Relaxed structures: Ti2HgN2

In Ti2HgN2, every Hg atom was replaced by Zn or Cd. Each began in the structure of Ti2HgN2, and the atoms and the lattice relaxed within its symmetry.

Ti2HgN2 (P4mm), unstable to distortion according to a learned potential, relaxed in PBE (ABINIT) (doubtful):
{"group": "P4mm", "cell": {"a": 3.908, "c": 5.582}, "sites": [["Hg", "1b", 0.5, 0.5, 0.3179], ["N", "1a", 0, 0, 0.9399], ["N", "1b", 0.5, 0.5, 0.7598], ["Ti", "2c", 0, 0.5, 0.8721]]}
